Relaxed structures from a DFT study of an O vacancy near the interface of amorphous ZrO2 on amorphous Al2O3

They can include metastable forms and reference structures, such as a clean host or a free molecule. Learned potentials proposed many of the starting structures, and made any amorphous part.

A reaction's end (Al52HO157Zr40, charge +1), relaxed in r2SCAN:
250
Lattice="11 0 0 0 11 0 0 0 23.5601" pbc="T T T"
O 0.691 4.492 0.146
Al 3.266 7.128 0.077
Zr 0.005 6.54 0.186
Zr 4.602 2.233 0.424
Zr 1.089 9.452 0.372
O 9.591 3.076 0.531
O 3.721 5.401 0.538
O 7.043 7.213 0.541
O 2.295 0.135 0.567
Zr 8.107 1.77 0.837
Zr 4.455 9.966 1.04
O 10.053 8.268 1.056
Zr 7.995 8.892 1.067
O 1.635 7.541 1.288
O 4.351 7.767 1.41
O 8.576 10.912 1.419
O 7.427 4.952 1.605
O 0.84 1.929 1.657
O 6.283 9.805 1.768
Zr 5.342 5.781 1.87
O 4.32 1.052 1.992
O 4.981 3.655 2.001
O 10.199 5.842 2.117
Zr 10.99 3.783 2.166
O 0.738 9.803 2.388
O 6.941 1.593 2.599
O 3.312 9.852 2.72
Zr 2.071 0.584 2.757
O 1.614 4.314 3.056
Zr 10.619 8.059 3.052
O 8.473 8.922 3.119
Zr 2.948 7.917 3.259
Zr 8.282 5.328 3.403
O 3.921 6.136 3.366
O 6.631 6.686 3.379
Zr 7.409 10.759 3.468
Zr 5.173 2.371 3.583
O 9.483 3.589 3.583
O 1.219 7.056 3.933
O 3.29 1.586 4.112
O 9.069 0.737 4.18
O 6.931 3.907 4.218
O 9.377 6.953 4.396
O 0.971 0.751 4.459
O 6.022 9.546 4.456
Zr 2.653 4.98 4.593
O 4.393 3.899 4.697
Zr 7.441 7.932 4.872
Zr 8.342 2.492 5.022
O 10.883 8.97 4.961
O 6.478 1.424 5.156
O 3.408 8.363 5.184
Zr 10.399 10.843 5.504
O 1.787 3.396 5.635
O 8.435 9.695 5.62
O 7.515 5.967 5.699
Zr 2.34 1.418 5.964
Zr 5.818 4.743 5.976
Zr 10.908 7.144 6.036
Zr 4.762 9.451 6.144
O 1.6 5.912 6.16
O 4.152 0.422 6.292
O 10.03 1.965 6.276
O 10.188 5.175 6.287
O 4.161 5.909 6.445
O 7.698 3.455 6.717
O 6.494 8.31 6.664
O 1.309 10.868 6.762
O 4.85 3.262 7.193
Zr 0.735 4.135 7.21
Zr 5.76 1.429 7.422
O 1.096 8.092 7.436
Zr 8.482 5.25 7.526
O 7.786 0.813 7.644
Zr 2.886 6.915 7.644
O 9.361 7.335 7.635
Zr 7.811 9.7 7.562
O 9.929 10.46 7.565
O 1.579 2.337 7.915
O 5.822 10.365 7.929
O 6.415 5.313 7.968
O 3.752 8.754 7.983
Zr 9.555 1.62 8.248
O 10.007 3.744 8.426
Zr 0.751 9.88 8.42
O 1.536 5.486 8.547
O 3.99 1.018 8.892
Zr 5.096 4.242 9.024
O 6.177 2.442 9.22
O 4.076 6.088 9.446
O 0.013 0.753 9.519
O 8.403 9.302 9.483
Zr 4.33 10.067 9.539
O 8.585 5.595 9.559
Zr 2.257 1.799 9.779
O 3.213 3.665 9.78
O 2.194 10.427 9.832
Zr 9.477 7.46 9.866
O 0.063 8.739 10.027
O 8.931 2.182 10.124
O 5.792 8.506 10.184
O 2.288 7.434 10.375
Zr 2.12 5.353 10.479
O 0.823 3.725 10.633
Zr 9.601 4.068 10.595
O 5.857 10.975 10.684
Zr 5.637 1.914 11.108
O 5.591 4.075 11.072
O 10.659 6.072 11.051
Zr 4.468 7.303 11.108
Zr 7.311 9.633 11.177
Zr 10.194 0.873 11.458
O 3.718 1.617 11.459
Zr 1.569 9.053 11.513
O 3.699 9.165 11.49
O 8.466 7.835 11.569
O 1.296 1.453 11.765
O 8.234 0.36 11.948
O 8.252 4.49 12.141
O 10.175 2.756 12.27
Al 6.528 4.849 12.276
O 3.239 5.938 12.27
O 6.154 6.58 12.261
O 10.944 10.134 12.305
Al 0.882 3.201 12.359
Al 10.72 6.306 12.816
Al 2.745 1.242 12.917
O 6.489 2.135 12.947
O 1.019 7.538 13.008
Al 7.588 7.359 13.101
O 0.681 4.84 13.201
O 7.03 9.107 13.157
O 2.131 10.461 13.41
Al 8.142 1.371 13.52
O 2.222 2.934 13.53
O 9.108 6.329 13.683
Al 2.479 6.718 13.676
O 4.249 0.67 13.836
O 9.835 0.765 13.88
O 6.637 4.622 14.04
Al 8.433 4.572 14.114
Al 0.326 10.677 14.071
O 3.55 8.102 14.153
Al 5.647 1.528 14.401
Al 3.616 10.007 14.416
O 8.679 2.852 14.472
O 7.06 0.489 14.722
Al 1.547 4.092 14.822
Al 6.911 9.729 14.807
O 6.826 7.293 14.888
O 0.89 1.209 15.067
Al 10.248 2.132 15.111
O 4.456 5.767 15.083
Al 5.025 7.578 15.109
O 2.002 5.847 15.198
O 5.228 9.461 15.311
Al 5.596 4.513 15.411
O 10.838 9.664 15.439
O 10.873 3.859 15.518
O 5.302 2.755 15.641
O 8.241 9.182 15.824
O 8.44 5.205 15.97
O 3.109 10.777 15.957
Al 8.236 7.329 16.091
Al 2.213 1.324 16.214
O 2.422 3.194 16.154
O 10.012 7.093 16.388
O 9.679 1.226 16.523
Al 3.272 6.061 16.452
Al 9.348 10.414 16.547
Al 10.231 5.213 16.598
O 4.363 7.454 16.826
Al 0.142 8.476 16.756
O 5.941 4.851 17.146
Al 4.272 10.313 17.274
Al 5.547 2.349 17.419
Al 7.717 4.631 17.547
O 5.301 0.685 17.577
O 7.283 2.82 17.591
O 0.673 5.577 17.621
H 1.001 6.509 17.618
O 7.374 7.154 17.673
Al 8.559 1.639 17.783
O 8.015 10.982 17.797
O 2.492 1.522 17.924
O 3.31 5.126 17.926
O 10.308 9.696 17.854
Al 2.554 3.367 17.953
Al 5.657 7.626 18.038
O 9.582 4.36 18.107
O 5.507 9.334 18.189
O 2.875 10.011 18.391
O 4.417 3.123 18.638
Al 4.983 4.914 18.706
Al 2.012 8.542 18.786
Al 6.848 10.266 18.869
O 1.162 3.569 19.107
Al 0.097 5.044 19.298
O 7.618 5.101 19.282
O 9.145 2.04 19.367
O 5.306 6.562 19.359
Al 2.611 0.47 19.456
Al 8 6.951 19.477
Al 10.655 10.362 19.453
O 0.795 0.65 19.718
O 9.727 6.82 19.689
O 7.606 8.838 19.673
Al 8.783 3.805 19.813
O 0.653 8.988 19.897
O 3.006 7.895 20.121
O 1.092 6.231 20.2
O 6.665 0.416 20.279
Al 0.941 2.319 20.376
O 2.69 1.986 20.467
O 5.321 4.422 20.487
Al 3.929 3.185 20.607
Al 10.983 7.553 20.64
O 9.403 10.759 20.6
Al 8.23 1.251 20.739
O 3.703 10.629 20.733
O 10.238 4.206 20.751
Al 2.67 6.314 21.012
O 7.791 3.017 21.067
Al 5.692 6.079 21.212
O 7.237 6.959 21.185
O 2.944 4.521 21.334
Al 3.897 8.871 21.347
Al 5.229 0.268 21.442
Al 7.195 8.704 21.388
O 5.024 2.208 21.61
O 5.602 9.352 21.675
Al 6.342 3.445 21.872
O 4.282 6.946 21.928
O 0.404 2.396 22.095
O 0.027 8.062 22.339
Al 9.474 10.605 22.354
O 8.415 0.994 22.509
Al 10.312 3.83 22.577
O 6.349 5.06 22.616
O 8.338 9.273 22.603
O 1.917 6.341 22.668
O 9.378 5.481 22.945
O 3.062 8.911 23.024
Al 2.455 4.539 23.115
O 0.019 10.948 23.082
O 5.066 0.332 23.222
O 2.725 2.765 23.424
Al 1.235 1.516 23.482
O 6.549 2.687 23.52
Al 7.719 5.684 23.541

A reaction's end (Al52HO157Zr40, charge +1), relaxed in r2SCAN:
250
Lattice="11 0 0 0 11 0 0 0 23.5601" pbc="T T T"
O 0.681 4.509 0.131
Zr 10.982 6.562 0.137
Al 3.239 7.135 0.083
Zr 4.609 2.249 0.429
Zr 1.094 9.473 0.407
O 9.601 3.07 0.513
O 3.695 5.41 0.541
O 7.061 7.227 0.509
O 2.292 0.15 0.581
Zr 8.12 1.766 0.835
O 10.088 8.296 1.043
Zr 4.468 9.972 1.041
Zr 8.01 8.895 1.076
O 1.638 7.542 1.249
O 4.352 7.77 1.404
O 8.593 10.913 1.419
O 7.413 4.959 1.603
O 0.841 1.941 1.668
O 6.296 9.81 1.766
Zr 5.328 5.787 1.873
O 4.332 1.067 1.993
O 4.983 3.664 1.998
O 10.187 5.864 2.103
Zr 10.988 3.807 2.156
O 0.761 9.797 2.406
O 6.956 1.598 2.597
O 3.324 9.866 2.711
Zr 2.085 0.601 2.773
O 1.606 4.318 3.062
Zr 10.627 8.03 3.056
O 8.487 8.92 3.121
Zr 2.957 7.927 3.255
Zr 8.27 5.327 3.406
O 3.924 6.14 3.366
O 6.631 6.692 3.374
Zr 7.418 10.767 3.473
Zr 5.184 2.382 3.59
O 9.484 3.592 3.574
O 1.241 7.043 3.904
O 3.303 1.592 4.122
O 9.078 0.724 4.201
O 6.933 3.903 4.224
O 9.382 6.943 4.398
O 0.986 0.741 4.474
O 6.043 9.549 4.462
Zr 2.648 4.992 4.6
O 4.397 3.912 4.692
Zr 7.449 7.932 4.878
Zr 8.359 2.492 5.029
O 10.899 8.951 4.964
O 6.492 1.419 5.149
O 3.419 8.38 5.162
Zr 10.415 10.823 5.523
O 1.805 3.394 5.639
O 8.46 9.666 5.641
O 7.517 5.962 5.7
Zr 2.348 1.41 5.982
Zr 5.812 4.753 5.983
Zr 10.888 7.145 6.072
O 1.589 5.919 6.163
Zr 4.771 9.441 6.15
O 4.163 0.412 6.287
O 10.049 1.964 6.284
O 10.181 5.168 6.294
O 4.154 5.913 6.444
O 7.718 3.445 6.725
O 6.501 8.3 6.669
O 1.314 10.856 6.78
O 4.865 3.255 7.188
Zr 0.734 4.124 7.207
Zr 5.769 1.415 7.417
Zr 8.487 5.243 7.544
O 1.097 8.088 7.452
O 7.796 0.801 7.638
Zr 7.822 9.684 7.581
O 9.935 10.45 7.578
Zr 2.875 6.905 7.673
O 9.366 7.327 7.655
O 1.584 2.329 7.917
O 5.833 10.358 7.931
O 6.424 5.304 7.973
O 3.76 8.744 7.973
Zr 9.554 1.62 8.252
O 10.015 3.743 8.44
O 1.541 5.454 8.545
Zr 0.757 9.87 8.451
O 3.992 1.004 8.877
Zr 5.108 4.221 9.03
O 6.186 2.418 9.216
O 4.103 6.063 9.428
O 0.011 0.746 9.52
O 8.411 9.296 9.51
Zr 4.326 10.052 9.538
O 8.601 5.589 9.583
Zr 2.27 1.776 9.775
O 3.227 3.646 9.784
O 2.203 10.425 9.836
Zr 9.476 7.454 9.923
O 0.074 8.71 10.046
O 8.935 2.185 10.131
O 5.81 8.498 10.163
O 2.308 7.416 10.298
Zr 2.142 5.339 10.485
Zr 9.625 4.065 10.617
O 0.824 3.731 10.656
O 5.844 10.96 10.69
Zr 5.659 1.901 11.107
O 5.639 4.067 11.071
O 10.663 6.078 11.109
Zr 4.504 7.275 11.084
Zr 7.297 9.623 11.197
Zr 10.192 0.849 11.451
O 3.737 1.609 11.452
O 3.705 9.125 11.465
O 8.471 7.855 11.625
Zr 1.587 8.961 11.556
O 1.303 1.443 11.755
O 8.213 0.364 11.94
O 8.288 4.514 12.181
O 3.265 5.908 12.207
O 6.188 6.576 12.238
O 10.182 2.721 12.278
Al 6.551 4.846 12.301
O 10.951 10.103 12.287
Al 0.891 3.173 12.372
Al 2.758 1.22 12.896
Al 10.807 6.295 12.877
O 6.49 2.159 12.951
O 1.166 7.461 13.032
Al 7.567 7.369 13.145
O 0.681 4.777 13.246
O 6.962 9.11 13.184
O 2.128 10.466 13.375
Al 8.123 1.369 13.516
O 2.243 2.896 13.539
O 4.257 0.644 13.833
O 9.166 6.366 13.763
Al 2.749 6.6 13.793
O 9.809 0.719 13.867
Al 0.332 10.655 14.033
Al 8.463 4.582 14.107
O 6.679 4.664 14.082
O 3.564 8.189 14.133
Al 5.624 1.557 14.396
Al 3.585 10.009 14.404
O 8.689 2.854 14.466
O 7.029 0.499 14.721
O 4.393 5.874 14.671
Al 1.586 4.063 14.831
Al 6.845 9.738 14.833
O 6.774 7.309 14.936
O 0.863 1.158 15.068
Al 10.238 2.068 15.074
Al 4.904 7.543 15.182
Al 5.42 4.633 15.298
O 1.966 5.826 15.26
O 10.844 9.597 15.367
O 5.228 2.845 15.549
O 10.909 3.727 15.507
O 5.188 9.478 15.451
O 8.227 9.2 15.797
O 3.032 10.742 15.935
O 8.566 5.272 16.038
Al 8.152 7.38 16.133
Al 2.189 1.298 16.215
O 2.428 3.153 16.166
O 9.607 1.218 16.491
Al 9.322 10.42 16.535
Al 10.297 4.913 16.655
O 9.906 7.366 16.821
Al 0.273 8.626 16.761
O 4.197 7.372 16.854
O 5.861 4.921 17.048
Al 2.313 6.282 16.989
Al 4.317 10.288 17.158
Al 5.501 2.393 17.301
O 5.268 0.726 17.386
O 7.246 2.846 17.5
Al 7.622 4.646 17.482
O 0.684 5.579 17.515
O 7.27 7.193 17.676
Al 8.483 1.623 17.751
H 9.853 7.203 17.818
O 10.442 9.866 17.802
O 7.996 10.941 17.801
O 2.478 1.493 17.926
Al 2.577 3.329 17.957
Al 5.522 7.63 18.007
O 3.179 5.149 18.067
O 9.648 4.258 18.155
O 5.496 9.348 18.204
O 2.929 10.016 18.363
O 4.418 3.146 18.557
Al 4.896 4.959 18.635
Al 2.09 8.581 18.823
Al 6.865 10.214 18.905
O 1.184 3.511 19.11
Al 0.173 4.979 19.215
O 7.637 5.1 19.206
O 9.079 2.018 19.33
Al 2.669 0.463 19.442
O 5.29 6.569 19.358
O 9.676 6.928 19.48
Al 7.907 6.952 19.451
Al 10.695 10.403 19.461
O 7.61 8.825 19.719
O 0.865 0.627 19.793
Al 8.803 3.801 19.782
O 0.646 8.959 19.815
O 1.067 6.227 20.142
O 3.013 7.894 20.144
O 6.657 0.413 20.267
O 2.761 1.987 20.447
Al 1.014 2.299 20.407
O 5.329 4.423 20.44
Al 10.932 7.534 20.549
Al 3.964 3.21 20.602
O 9.42 10.763 20.588
Al 8.223 1.252 20.732
O 10.246 4.246 20.728
O 3.726 10.609 20.732
Al 2.643 6.305 20.997
O 7.824 3.039 21.072
Al 5.663 6.062 21.205
O 7.229 6.919 21.175
O 2.942 4.521 21.331
Al 5.238 0.268 21.447
Al 7.198 8.664 21.431
Al 3.917 8.859 21.378
O 5.05 2.218 21.604
O 5.616 9.344 21.71
Al 6.365 3.441 21.873
O 4.275 6.946 21.933
O 0.42 2.407 22.092
O 10.932 8.011 22.246
Al 9.478 10.599 22.344
O 8.409 0.984 22.498
Al 10.305 3.841 22.555
O 6.319 5.052 22.616
O 1.899 6.353 22.639
O 8.346 9.272 22.609
O 9.356 5.469 22.933
O 3.06 8.922 23.029
Al 2.445 4.545 23.113
O 0.022 10.943 23.075
O 5.058 0.345 23.221
O 2.727 2.772 23.424
Al 1.236 1.53 23.497
O 6.563 2.686 23.522
Al 7.702 5.677 23.537

A reaction's end (Al52HO157Zr40, charge +1), relaxed in r2SCAN:
250
Lattice="11 0 0 0 11 0 0 0 23.5601" pbc="T T T"
O 0.687 4.499 0.136
Al 3.257 7.13 0.088
Zr 10.998 6.55 0.163
Zr 4.605 2.235 0.423
Zr 1.093 9.461 0.385
O 9.593 3.075 0.513
O 3.709 5.403 0.547
O 7.057 7.228 0.505
O 2.294 0.141 0.572
Zr 8.112 1.77 0.828
O 10.075 8.279 1.049
Zr 4.464 9.97 1.046
Zr 8.01 8.893 1.074
O 1.643 7.544 1.271
O 4.358 7.766 1.414
O 8.587 10.915 1.413
O 7.421 4.961 1.593
O 0.837 1.933 1.658
O 6.295 9.807 1.767
Zr 5.336 5.778 1.874
O 4.332 1.053 1.99
O 4.985 3.654 1.997
O 10.198 5.852 2.107
Zr 10.991 3.793 2.157
O 0.746 9.803 2.392
O 6.952 1.598 2.593
O 3.316 9.857 2.717
Zr 2.073 0.59 2.763
O 1.611 4.314 3.059
Zr 10.63 8.045 3.055
O 8.487 8.925 3.121
Zr 2.959 7.918 3.259
Zr 8.28 5.329 3.397
O 3.929 6.133 3.37
O 6.64 6.691 3.371
Zr 7.417 10.767 3.467
Zr 5.179 2.373 3.587
O 9.487 3.59 3.574
O 1.235 7.049 3.917
O 3.294 1.588 4.112
O 9.074 0.728 4.199
O 6.937 3.909 4.218
O 9.385 6.947 4.395
O 0.979 0.74 4.469
O 6.041 9.551 4.46
Zr 2.654 4.982 4.598
O 4.4 3.901 4.695
Zr 7.451 7.933 4.875
Zr 8.355 2.495 5.026
O 10.899 8.959 4.963
O 6.488 1.426 5.149
O 3.42 8.37 5.172
Zr 10.409 10.829 5.521
O 1.8 3.392 5.638
O 8.459 9.67 5.64
O 7.519 5.967 5.703
Zr 2.345 1.409 5.973
Zr 5.819 4.751 5.979
Zr 10.902 7.144 6.056
Zr 4.771 9.444 6.147
O 1.596 5.915 6.159
O 4.162 0.416 6.281
O 10.046 1.966 6.283
O 10.186 5.175 6.296
O 4.161 5.91 6.442
O 7.716 3.451 6.722
O 6.501 8.304 6.667
O 1.313 10.859 6.779
O 4.865 3.259 7.191
Zr 0.736 4.127 7.208
Zr 5.765 1.419 7.416
O 1.097 8.087 7.449
Zr 8.488 5.249 7.542
O 7.793 0.805 7.637
Zr 7.819 9.689 7.576
O 9.934 10.455 7.578
Zr 2.882 6.908 7.661
O 9.364 7.333 7.657
O 1.583 2.332 7.917
O 5.83 10.361 7.928
O 6.426 5.308 7.973
O 3.759 8.749 7.976
Zr 9.553 1.621 8.25
O 10.015 3.745 8.438
Zr 0.758 9.871 8.447
O 1.548 5.46 8.541
O 3.987 1.007 8.871
Zr 5.109 4.227 9.028
O 6.182 2.421 9.217
O 4.098 6.071 9.427
O 0.009 0.75 9.522
O 8.41 9.304 9.506
Zr 4.325 10.059 9.536
O 8.598 5.591 9.584
Zr 2.269 1.784 9.773
O 3.229 3.652 9.786
O 2.201 10.428 9.838
Zr 9.476 7.462 9.902
O 8.93 2.189 10.13
O 0.071 8.72 10.051
O 5.808 8.506 10.167
O 2.305 7.425 10.312
Zr 2.139 5.344 10.48
O 0.826 3.727 10.647
Zr 9.624 4.063 10.609
O 5.85 10.969 10.684
Zr 5.664 1.909 11.112
O 5.645 4.072 11.069
O 10.684 6.075 11.07
Zr 4.493 7.284 11.082
Zr 7.299 9.632 11.19
O 3.742 1.612 11.45
Zr 10.194 0.855 11.453
O 3.705 9.137 11.469
O 8.47 7.854 11.612
Zr 1.587 8.978 11.558
O 1.306 1.448 11.758
O 8.22 0.367 11.945
O 8.295 4.532 12.19
O 3.26 5.92 12.212
O 6.183 6.582 12.231
O 10.182 2.73 12.274
Al 6.553 4.854 12.297
O 10.952 10.115 12.301
Al 0.895 3.175 12.367
Al 10.823 6.284 12.826
Al 2.765 1.236 12.899
O 6.497 2.162 12.955
O 1.15 7.47 13.04
Al 7.558 7.381 13.123
O 0.69 4.782 13.229
O 6.975 9.12 13.183
O 2.132 10.483 13.379
Al 8.129 1.373 13.522
O 2.251 2.913 13.534
O 9.201 6.383 13.745
O 4.262 0.659 13.838
Al 2.747 6.606 13.801
O 9.815 0.738 13.878
Al 0.343 10.691 14.04
Al 8.454 4.581 14.118
O 6.67 4.674 14.076
O 3.55 8.201 14.143
Al 5.63 1.567 14.407
Al 3.586 10.023 14.409
O 8.685 2.857 14.481
O 7.037 0.505 14.728
O 4.381 5.885 14.682
Al 1.577 4.074 14.832
Al 6.85 9.746 14.835
O 6.762 7.31 14.92
O 0.874 1.202 15.058
Al 10.24 2.091 15.094
H 10.125 7.217 15.22
Al 4.893 7.557 15.19
Al 5.42 4.649 15.306
O 1.946 5.842 15.269
O 5.19 9.489 15.442
O 10.871 9.668 15.408
O 5.228 2.861 15.55
O 10.891 3.776 15.511
O 8.223 9.189 15.81
O 3.03 10.75 15.939
O 8.512 5.274 16.02
Al 8.113 7.359 16.117
Al 2.199 1.316 16.211
O 2.418 3.176 16.167
O 10.042 7.249 16.199
O 9.64 1.21 16.514
Al 9.33 10.41 16.539
Al 10.274 4.994 16.648
Al 0.276 8.588 16.75
O 4.236 7.4 16.867
Al 2.274 6.29 17.005
O 5.866 4.932 17.058
Al 4.324 10.287 17.162
Al 5.488 2.404 17.305
O 5.251 0.739 17.359
O 7.237 2.841 17.508
Al 7.634 4.638 17.502
O 0.64 5.649 17.547
O 7.333 7.196 17.694
Al 8.489 1.633 17.751
O 10.35 9.709 17.828
O 8.005 10.95 17.799
O 2.459 1.511 17.923
Al 2.542 3.35 17.964
Al 5.562 7.635 18.021
O 9.59 4.285 18.122
O 3.164 5.166 18.061
O 5.527 9.359 18.208
O 2.931 10.024 18.365
O 4.397 3.158 18.555
Al 4.883 4.969 18.631
Al 2.101 8.586 18.837
Al 6.904 10.202 18.917
O 1.133 3.561 19.092
Al 0.115 5.07 19.244
O 7.621 5.101 19.23
O 9.088 2.025 19.33
Al 2.643 0.476 19.438
O 5.288 6.572 19.359
Al 10.674 10.374 19.45
Al 7.989 6.936 19.473
O 9.734 6.812 19.621
O 0.824 0.637 19.742
O 7.665 8.815 19.721
Al 8.792 3.802 19.785
O 0.663 8.967 19.835
O 1.111 6.237 20.175
O 3.031 7.902 20.151
O 6.665 0.409 20.262
O 2.716 2.006 20.43
Al 0.96 2.323 20.371
O 5.317 4.42 20.437
Al 3.945 3.207 20.594
Al 10.981 7.54 20.602
O 9.417 10.763 20.587
Al 8.224 1.255 20.729
O 10.237 4.222 20.733
O 3.71 10.625 20.736
Al 2.676 6.305 21.017
O 7.806 3.029 21.063
Al 5.678 6.06 21.191
O 7.238 6.922 21.178
O 2.95 4.519 21.345
Al 5.237 0.27 21.436
Al 7.211 8.662 21.426
Al 3.922 8.87 21.377
O 5.033 2.208 21.59
O 5.626 9.348 21.676
Al 6.348 3.439 21.859
O 4.29 6.941 21.938
O 0.414 2.401 22.084
O 0.008 8.053 22.296
Al 9.48 10.605 22.344
O 8.41 0.987 22.496
Al 10.309 3.837 22.556
O 6.331 5.049 22.604
O 8.357 9.268 22.609
O 1.915 6.346 22.66
O 9.372 5.483 22.935
O 3.074 8.916 23.033
Al 2.452 4.538 23.12
O 0.024 10.949 23.074
O 5.062 0.332 23.214
O 2.726 2.764 23.426
Al 1.233 1.52 23.483
O 6.551 2.68 23.509
Al 7.707 5.683 23.523
